Relaxed structures from a DFT study of H2S adsorbed on bare Mo(110)

They can include metastable forms and reference structures, such as a clean host or a free molecule. Learned potentials proposed many of the starting structures, and made any amorphous part.

A slab (H2Mo64S), relaxed in r2SCAN+rVV10 with the first 32 atoms held:
67
Lattice="10.8912 0 0 -3.6304 10.2683 0 0 0 24" pbc="T T F"
Mo 0.908 1.284 5
Mo 3.63 1.284 5
Mo 6.353 1.284 5
Mo 9.076 1.284 5
Mo 0 3.851 5
Mo 2.723 3.851 5
Mo 5.446 3.851 5
Mo 8.168 3.851 5
Mo -0.908 6.418 5
Mo 1.815 6.418 5
Mo 4.538 6.418 5
Mo 7.261 6.418 5
Mo -1.815 8.985 5
Mo 0.908 8.985 5
Mo 3.63 8.985 5
Mo 6.353 8.985 5
Mo 0 0 7.223
Mo 2.723 0 7.223
Mo 5.446 0 7.223
Mo 8.168 0 7.223
Mo -0.908 2.567 7.223
Mo 1.815 2.567 7.223
Mo 4.538 2.567 7.223
Mo 7.261 2.567 7.223
Mo -1.815 5.134 7.223
Mo 0.908 5.134 7.223
Mo 3.63 5.134 7.223
Mo 6.353 5.134 7.223
Mo -2.723 7.701 7.223
Mo 0 7.701 7.223
Mo 2.723 7.701 7.223
Mo 5.446 7.701 7.223
Mo 2.72 3.844 9.444
Mo -0.908 6.418 9.45
Mo 4.543 6.422 9.444
Mo 0.907 8.984 9.45
Mo 0.908 1.286 9.457
Mo 3.634 1.282 9.455
Mo 6.354 1.284 9.451
Mo 9.077 1.283 9.457
Mo 8.168 3.85 9.451
Mo -0.003 3.852 9.456
Mo 5.433 3.859 9.46
Mo 1.828 6.409 9.461
Mo 7.263 6.415 9.455
Mo -1.817 8.986 9.456
Mo 3.628 8.987 9.456
Mo 6.351 8.983 9.457
Mo 5.444 0.001 11.59
Mo 8.171 0.004 11.592
Mo 10.889 0.001 11.595
Mo 1.804 2.554 11.576
Mo 4.538 2.555 11.579
Mo 7.258 2.569 11.585
Mo 9.98 2.563 11.592
Mo 0.887 5.136 11.571
Mo 6.363 5.138 11.579
Mo 9.074 5.135 11.59
Mo -2.719 7.702 11.59
Mo -0.001 7.702 11.588
Mo 2.714 7.719 11.571
Mo 5.453 7.715 11.577
Mo -0.907 10.264 11.59
Mo 3.639 5.127 11.68
S 3.64 5.117 14.201
H 2.408 4.785 14.651
H 3.533 6.386 14.658

A slab (H2Mo64S), relaxed in r2SCAN+rVV10 with the first 32 atoms held:
67
Lattice="10.8912 0 0 -3.6304 10.2683 0 0 0 24" pbc="T T F"
Mo 0.908 1.284 5
Mo 3.63 1.284 5
Mo 6.353 1.284 5
Mo 9.076 1.284 5
Mo 0 3.851 5
Mo 2.723 3.851 5
Mo 5.446 3.851 5
Mo 8.168 3.851 5
Mo -0.908 6.418 5
Mo 1.815 6.418 5
Mo 4.538 6.418 5
Mo 7.261 6.418 5
Mo -1.815 8.985 5
Mo 0.908 8.985 5
Mo 3.63 8.985 5
Mo 6.353 8.985 5
Mo 0 0 7.223
Mo 2.723 0 7.223
Mo 5.446 0 7.223
Mo 8.168 0 7.223
Mo -0.908 2.567 7.223
Mo 1.815 2.567 7.223
Mo 4.538 2.567 7.223
Mo 7.261 2.567 7.223
Mo -1.815 5.134 7.223
Mo 0.908 5.134 7.223
Mo 3.63 5.134 7.223
Mo 6.353 5.134 7.223
Mo -2.723 7.701 7.223
Mo 0 7.701 7.223
Mo 2.723 7.701 7.223
Mo 5.446 7.701 7.223
Mo 3.631 1.28 9.449
Mo -0.002 3.823 9.43
Mo 7.264 6.422 9.447
Mo -1.814 8.982 9.447
Mo 3.649 8.993 9.432
Mo 6.362 8.992 9.434
Mo 0.909 1.281 9.452
Mo 6.351 1.283 9.457
Mo 9.075 1.28 9.454
Mo 2.722 3.849 9.466
Mo 8.172 3.843 9.45
Mo 5.446 3.852 9.452
Mo -0.896 6.406 9.47
Mo 1.81 6.427 9.477
Mo 4.534 6.426 9.465
Mo 0.926 8.982 9.458
Mo -0.892 2.567 11.583
Mo 1.822 2.573 11.589
Mo 4.539 2.564 11.597
Mo 7.283 2.557 11.584
Mo -1.802 5.115 11.6
Mo 0.929 5.062 11.629
Mo 3.706 5.075 11.628
Mo 6.368 5.114 11.577
Mo 5.466 7.689 11.598
Mo 8.149 7.698 11.592
Mo 7.262 10.249 11.573
Mo -0.905 10.258 11.579
Mo 1.812 10.265 11.579
Mo 4.52 10.261 11.573
Mo -0.036 7.735 11.68
Mo 2.735 7.724 11.667
H -1.511 6.799 12.723
H 4.114 6.835 12.685
S 1.344 6.692 13.368

A slab (H2Mo64S), relaxed in r2SCAN+rVV10 with the first 32 atoms held:
67
Lattice="10.8912 0 0 -3.6304 10.2683 0 0 0 24" pbc="T T F"
Mo 0.908 1.284 5
Mo 3.63 1.284 5
Mo 6.353 1.284 5
Mo 9.076 1.284 5
Mo 0 3.851 5
Mo 2.723 3.851 5
Mo 5.446 3.851 5
Mo 8.168 3.851 5
Mo -0.908 6.418 5
Mo 1.815 6.418 5
Mo 4.538 6.418 5
Mo 7.261 6.418 5
Mo -1.815 8.985 5
Mo 0.908 8.985 5
Mo 3.63 8.985 5
Mo 6.353 8.985 5
Mo 0 0 7.223
Mo 2.723 0 7.223
Mo 5.446 0 7.223
Mo 8.168 0 7.223
Mo -0.908 2.567 7.223
Mo 1.815 2.567 7.223
Mo 4.538 2.567 7.223
Mo 7.261 2.567 7.223
Mo -1.815 5.134 7.223
Mo 0.908 5.134 7.223
Mo 3.63 5.134 7.223
Mo 6.353 5.134 7.223
Mo -2.723 7.701 7.223
Mo 0 7.701 7.223
Mo 2.723 7.701 7.223
Mo 5.446 7.701 7.223
Mo 0.908 1.276 9.447
Mo 6.356 1.275 9.444
Mo 2.705 3.823 9.417
Mo -0.904 6.42 9.443
Mo 4.542 6.421 9.447
Mo 6.371 9.014 9.411
Mo 3.636 1.273 9.454
Mo 9.073 1.29 9.456
Mo -0.008 3.855 9.457
Mo 5.439 3.858 9.468
Mo 8.153 3.863 9.466
Mo 1.823 6.41 9.473
Mo 7.25 6.424 9.47
Mo -1.806 8.983 9.455
Mo 0.923 8.972 9.464
Mo 3.641 8.978 9.467
Mo 0.018 0.004 11.57
Mo 2.735 0.006 11.591
Mo 8.18 0.019 11.586
Mo 4.559 2.543 11.576
Mo -0.89 2.553 11.578
Mo 1.837 2.553 11.595
Mo 7.25 2.587 11.616
Mo 3.591 5.039 11.622
Mo 0.86 5.133 11.599
Mo 9.06 5.138 11.613
Mo -2.726 7.715 11.574
Mo 0.026 7.673 11.583
Mo 5.494 7.767 11.599
Mo 1.855 10.251 11.582
Mo 6.315 5.153 11.683
Mo 2.731 7.697 11.662
H 2.12 4.202 12.727
H 7.632 4.227 12.749
S 4.556 6.426 13.32

A slab (H2Mo64S), relaxed in rev-vdW-DF2 with the first 32 atoms held:
67
Lattice="10.9054 0 0 -3.6351 10.2817 0 0 0 24.0312" pbc="T T F"
Mo 0.909 1.286 5.007
Mo 3.635 1.286 5.007
Mo 6.361 1.286 5.007
Mo 9.088 1.286 5.007
Mo 0 3.856 5.007
Mo 2.727 3.856 5.007
Mo 5.453 3.856 5.007
Mo 8.179 3.856 5.007
Mo -0.909 6.426 5.007
Mo 1.817 6.426 5.007
Mo 4.544 6.426 5.007
Mo 7.27 6.426 5.007
Mo -1.817 8.997 5.007
Mo 0.909 8.997 5.007
Mo 3.635 8.997 5.007
Mo 6.361 8.997 5.007
Mo 0 0 7.232
Mo 2.727 0 7.232
Mo 5.453 0 7.232
Mo 8.179 0 7.232
Mo -0.909 2.57 7.232
Mo 1.817 2.57 7.232
Mo 4.544 2.57 7.232
Mo 7.27 2.57 7.232
Mo -1.817 5.141 7.232
Mo 0.909 5.141 7.232
Mo 3.635 5.141 7.232
Mo 6.361 5.141 7.232
Mo -2.727 7.711 7.232
Mo 0 7.711 7.232
Mo 2.727 7.711 7.232
Mo 5.453 7.711 7.232
Mo 0.893 1.28 9.455
Mo 3.628 1.294 9.477
Mo 6.356 1.291 9.465
Mo 9.086 1.286 9.461
Mo 0.006 3.85 9.466
Mo 2.733 3.847 9.477
Mo 5.469 3.86 9.455
Mo 8.181 3.855 9.461
Mo -0.911 6.428 9.462
Mo 1.813 6.429 9.457
Mo 4.541 6.428 9.465
Mo 7.269 6.426 9.468
Mo -1.815 8.994 9.465
Mo 0.913 8.993 9.457
Mo 3.637 8.995 9.462
Mo 6.363 8.996 9.468
Mo 8.176 0 11.6
Mo 10.899 0 11.599
Mo -0.907 2.571 11.605
Mo 7.269 2.569 11.605
Mo -1.815 5.141 11.6
Mo 6.369 5.141 11.599
Mo 0.899 5.166 11.602
Mo 3.639 5.171 11.566
Mo 0.006 7.704 11.607
Mo 2.72 7.719 11.607
Mo 5.457 7.711 11.604
Mo 8.174 7.711 11.603
Mo -0.912 10.252 11.566
Mo 1.827 10.257 11.602
Mo 4.59 2.532 11.666
Mo 1.772 2.609 11.666
S 3.182 2.571 13.674
H 3.199 1.569 14.618
H 3.166 3.574 14.617

A slab (H2Mo64S), relaxed in vdW-DF2 with the first 32 atoms held:
67
Lattice="11.1831 0 0 -3.7277 10.5435 0 0 0 24.6432" pbc="T T F"
Mo 0.932 1.318 5.134
Mo 3.727 1.318 5.134
Mo 6.523 1.318 5.134
Mo 9.319 1.318 5.134
Mo 0 3.954 5.134
Mo 2.796 3.954 5.134
Mo 5.592 3.954 5.134
Mo 8.387 3.954 5.134
Mo -0.932 6.59 5.134
Mo 1.864 6.59 5.134
Mo 4.66 6.59 5.134
Mo 7.456 6.59 5.134
Mo -1.864 9.226 5.134
Mo 0.932 9.226 5.134
Mo 3.727 9.226 5.134
Mo 6.523 9.226 5.134
Mo 0 0 7.417
Mo 2.796 0 7.417
Mo 5.592 0 7.417
Mo 8.387 0 7.417
Mo -0.932 2.636 7.417
Mo 1.864 2.636 7.417
Mo 4.66 2.636 7.417
Mo 7.456 2.636 7.417
Mo -1.864 5.272 7.417
Mo 0.932 5.272 7.417
Mo 3.727 5.272 7.417
Mo 6.523 5.272 7.417
Mo -2.796 7.907 7.417
Mo 0 7.907 7.417
Mo 2.796 7.907 7.417
Mo 5.592 7.907 7.417
Mo 0.917 1.315 9.702
Mo 3.721 1.33 9.726
Mo 6.516 1.325 9.71
Mo 9.317 1.319 9.706
Mo 0.008 3.947 9.71
Mo 2.803 3.942 9.726
Mo 5.607 3.957 9.703
Mo 8.39 3.953 9.706
Mo -0.934 6.591 9.706
Mo 1.858 6.593 9.7
Mo 4.657 6.593 9.709
Mo 7.453 6.59 9.713
Mo -1.861 9.223 9.709
Mo 0.938 9.222 9.7
Mo 3.73 9.224 9.706
Mo 6.526 9.226 9.713
Mo 8.384 0.002 11.897
Mo -0.923 2.635 11.902
Mo 7.446 2.637 11.902
Mo -1.86 5.27 11.897
Mo 0.922 5.298 11.898
Mo 3.737 5.315 11.857
Mo 6.529 5.276 11.897
Mo 0.006 7.9 11.904
Mo 2.79 7.916 11.904
Mo 5.599 7.91 11.902
Mo 8.38 7.905 11.901
Mo -0.941 10.501 11.857
Mo 1.874 10.517 11.898
Mo 7.45 10.54 11.896
Mo 4.715 2.592 11.971
Mo 1.809 2.68 11.971
S 3.263 2.636 14.087
H 3.277 1.638 15.024
H 3.249 3.635 15.024

A slab (H2Mo64S), relaxed in RPBE with the first 32 atoms held:
67
Lattice="10.9969 0 0 -3.6656 10.3679 0 0 0 24.2328" pbc="T T F"
Mo 0.917 1.297 5.049
Mo 3.665 1.297 5.049
Mo 6.415 1.297 5.049
Mo 9.164 1.297 5.049
Mo 0 3.888 5.049
Mo 2.749 3.888 5.049
Mo 5.499 3.888 5.049
Mo 8.247 3.888 5.049
Mo -0.917 6.48 5.049
Mo 1.833 6.48 5.049
Mo 4.582 6.48 5.049
Mo 7.331 6.48 5.049
Mo -1.833 9.072 5.049
Mo 0.917 9.072 5.049
Mo 3.665 9.072 5.049
Mo 6.415 9.072 5.049
Mo 0 0 7.293
Mo 2.749 0 7.293
Mo 5.499 0 7.293
Mo 8.247 0 7.293
Mo -0.917 2.592 7.293
Mo 1.833 2.592 7.293
Mo 4.582 2.592 7.293
Mo 7.331 2.592 7.293
Mo -1.833 5.184 7.293
Mo 0.917 5.184 7.293
Mo 3.665 5.184 7.293
Mo 6.415 5.184 7.293
Mo -2.749 7.776 7.293
Mo 0 7.776 7.293
Mo 2.749 7.776 7.293
Mo 5.499 7.776 7.293
Mo 0.9 1.291 9.538
Mo 6.408 1.303 9.55
Mo 9.162 1.297 9.544
Mo 5.514 3.893 9.538
Mo 8.25 3.887 9.544
Mo -0.918 6.481 9.545
Mo 1.828 6.483 9.539
Mo 4.579 6.482 9.548
Mo -1.83 9.069 9.548
Mo 0.921 9.069 9.539
Mo 3.667 9.071 9.545
Mo 3.658 1.304 9.56
Mo 0.007 3.881 9.55
Mo 2.757 3.88 9.56
Mo 7.331 6.48 9.551
Mo 6.415 9.071 9.551
Mo 8.245 -0.001 11.694
Mo 10.99 0.001 11.691
Mo -0.914 2.593 11.698
Mo 7.329 2.591 11.698
Mo -1.83 5.184 11.694
Mo 0.907 5.208 11.696
Mo 3.669 5.216 11.659
Mo 6.422 5.183 11.691
Mo 0.006 7.769 11.7
Mo 2.743 7.783 11.7
Mo 5.503 7.777 11.696
Mo 8.243 7.775 11.696
Mo -0.92 10.336 11.659
Mo 1.842 10.344 11.695
Mo 1.794 2.63 11.769
Mo 4.621 2.554 11.769
S 3.208 2.592 13.803
H 3.223 1.597 14.751
H 3.194 3.588 14.75

A slab (H2Mo64S), relaxed in rev-vdW-DF2 with the first 32 atoms held:
67
Lattice="10.9054 0 0 -3.6351 10.2817 0 0 0 24.0312" pbc="T T F"
Mo 0.909 1.286 5.007
Mo 3.635 1.286 5.007
Mo 6.361 1.286 5.007
Mo 9.088 1.286 5.007
Mo 0 3.856 5.007
Mo 2.727 3.856 5.007
Mo 5.453 3.856 5.007
Mo 8.179 3.856 5.007
Mo -0.909 6.426 5.007
Mo 1.817 6.426 5.007
Mo 4.544 6.426 5.007
Mo 7.27 6.426 5.007
Mo -1.817 8.997 5.007
Mo 0.909 8.997 5.007
Mo 3.635 8.997 5.007
Mo 6.361 8.997 5.007
Mo 0 0 7.232
Mo 2.727 0 7.232
Mo 5.453 0 7.232
Mo 8.179 0 7.232
Mo -0.909 2.57 7.232
Mo 1.817 2.57 7.232
Mo 4.544 2.57 7.232
Mo 7.27 2.57 7.232
Mo -1.817 5.141 7.232
Mo 0.909 5.141 7.232
Mo 3.635 5.141 7.232
Mo 6.361 5.141 7.232
Mo -2.727 7.711 7.232
Mo 0 7.711 7.232
Mo 2.727 7.711 7.232
Mo 5.453 7.711 7.232
Mo -0.022 3.827 9.422
Mo 3.655 9.026 9.422
Mo 0.908 1.277 9.465
Mo 3.638 1.286 9.467
Mo 6.362 1.29 9.459
Mo 9.088 1.285 9.465
Mo 2.71 3.86 9.478
Mo 5.44 3.864 9.48
Mo 8.175 3.854 9.459
Mo -0.902 6.421 9.475
Mo 1.816 6.427 9.459
Mo 4.534 6.439 9.478
Mo 7.27 6.423 9.467
Mo -1.803 8.986 9.475
Mo 0.916 8.992 9.475
Mo 6.369 9 9.465
Mo 5.45 0.018 11.603
Mo -0.904 2.574 11.588
Mo 1.797 2.586 11.609
Mo 4.556 2.563 11.609
Mo 7.263 2.576 11.601
Mo 0.836 5.095 11.6
Mo 6.372 5.132 11.609
Mo 9.07 5.137 11.603
Mo -2.699 7.688 11.598
Mo 5.431 7.724 11.609
Mo 2.745 7.795 11.6
Mo -3.633 10.279 11.591
Mo -0.877 10.264 11.598
Mo 4.542 10.276 11.588
Mo 3.593 5.17 11.725
Mo -0.002 7.713 11.69
H 3.285 3.456 12.749
H 5.106 6.032 12.749
S 1.773 6.457 13.34

A slab (H2Mo64S), relaxed in vdW-DF2 with the first 32 atoms held:
67
Lattice="11.1831 0 0 -3.7277 10.5435 0 0 0 24.6432" pbc="T T F"
Mo 0.932 1.318 5.134
Mo 3.727 1.318 5.134
Mo 6.523 1.318 5.134
Mo 9.319 1.318 5.134
Mo 0 3.954 5.134
Mo 2.796 3.954 5.134
Mo 5.592 3.954 5.134
Mo 8.387 3.954 5.134
Mo -0.932 6.59 5.134
Mo 1.864 6.59 5.134
Mo 4.66 6.59 5.134
Mo 7.456 6.59 5.134
Mo -1.864 9.226 5.134
Mo 0.932 9.226 5.134
Mo 3.727 9.226 5.134
Mo 6.523 9.226 5.134
Mo 0 0 7.417
Mo 2.796 0 7.417
Mo 5.592 0 7.417
Mo 8.387 0 7.417
Mo -0.932 2.636 7.417
Mo 1.864 2.636 7.417
Mo 4.66 2.636 7.417
Mo 7.456 2.636 7.417
Mo -1.864 5.272 7.417
Mo 0.932 5.272 7.417
Mo 3.727 5.272 7.417
Mo 6.523 5.272 7.417
Mo -2.796 7.907 7.417
Mo 0 7.907 7.417
Mo 2.796 7.907 7.417
Mo 5.592 7.907 7.417
Mo 0.928 1.312 9.709
Mo 3.729 1.318 9.709
Mo 6.528 1.317 9.703
Mo 9.319 1.318 9.711
Mo -0.009 3.928 9.672
Mo 8.389 3.949 9.703
Mo 2.777 3.957 9.72
Mo 5.586 3.958 9.722
Mo -0.922 6.578 9.72
Mo 1.855 6.596 9.724
Mo 4.65 6.606 9.719
Mo 7.455 6.588 9.709
Mo -1.859 9.222 9.706
Mo 0.946 9.22 9.72
Mo 3.749 9.243 9.672
Mo 6.528 9.231 9.709
Mo 5.596 0.015 11.891
Mo -0.917 2.643 11.89
Mo 4.689 2.608 11.906
Mo 7.455 2.636 11.898
Mo 1.834 2.683 11.91
Mo 0.9 5.237 11.937
Mo 6.559 5.253 11.906
Mo 9.307 5.263 11.892
Mo -2.777 7.89 11.891
Mo 2.818 7.949 11.937
Mo 5.537 7.92 11.91
Mo -3.72 10.538 11.888
Mo -0.909 10.531 11.891
Mo 4.658 10.527 11.89
Mo 3.751 5.255 11.985
Mo -0.072 7.959 11.978
H 3.398 3.525 13.039
H 5.264 6.165 13.039
S 1.445 6.886 13.708

A slab (H2Mo64S), relaxed in RPBE with the first 32 atoms held:
67
Lattice="10.9969 0 0 -3.6656 10.3679 0 0 0 24.2328" pbc="T T F"
Mo 0.917 1.297 5.049
Mo 3.665 1.297 5.049
Mo 6.415 1.297 5.049
Mo 9.164 1.297 5.049
Mo 0 3.888 5.049
Mo 2.749 3.888 5.049
Mo 5.499 3.888 5.049
Mo 8.247 3.888 5.049
Mo -0.917 6.48 5.049
Mo 1.833 6.48 5.049
Mo 4.582 6.48 5.049
Mo 7.331 6.48 5.049
Mo -1.833 9.072 5.049
Mo 0.917 9.072 5.049
Mo 3.665 9.072 5.049
Mo 6.415 9.072 5.049
Mo 0 0 7.293
Mo 2.749 0 7.293
Mo 5.499 0 7.293
Mo 8.247 0 7.293
Mo -0.917 2.592 7.293
Mo 1.833 2.592 7.293
Mo 4.582 2.592 7.293
Mo 7.331 2.592 7.293
Mo -1.833 5.184 7.293
Mo 0.917 5.184 7.293
Mo 3.665 5.184 7.293
Mo 6.415 5.184 7.293
Mo -2.749 7.776 7.293
Mo 0 7.776 7.293
Mo 2.749 7.776 7.293
Mo 5.499 7.776 7.293
Mo 0.915 1.287 9.548
Mo 3.668 1.296 9.549
Mo 6.416 1.3 9.543
Mo 9.164 1.296 9.548
Mo -0.019 3.859 9.506
Mo 8.244 3.886 9.543
Mo 1.828 6.483 9.546
Mo 7.332 6.477 9.549
Mo 3.686 9.099 9.506
Mo 6.423 9.076 9.548
Mo 2.732 3.892 9.559
Mo 5.486 3.896 9.563
Mo -0.909 6.472 9.557
Mo 4.572 6.495 9.559
Mo -1.819 9.062 9.556
Mo 0.927 9.067 9.557
Mo 5.497 0.016 11.694
Mo -0.907 2.597 11.681
Mo 1.814 2.617 11.703
Mo 4.593 2.584 11.705
Mo 7.327 2.595 11.694
Mo 0.863 5.141 11.708
Mo 6.426 5.176 11.705
Mo 9.148 5.18 11.694
Mo -2.721 7.751 11.69
Mo 2.771 7.841 11.708
Mo 5.468 7.785 11.703
Mo -0.884 10.349 11.69
Mo -3.661 10.365 11.684
Mo 4.58 10.358 11.681
Mo 3.644 5.199 11.813
Mo -0.011 7.783 11.788
H 3.319 3.482 12.842
H 5.155 6.078 12.842
S 1.632 6.622 13.46
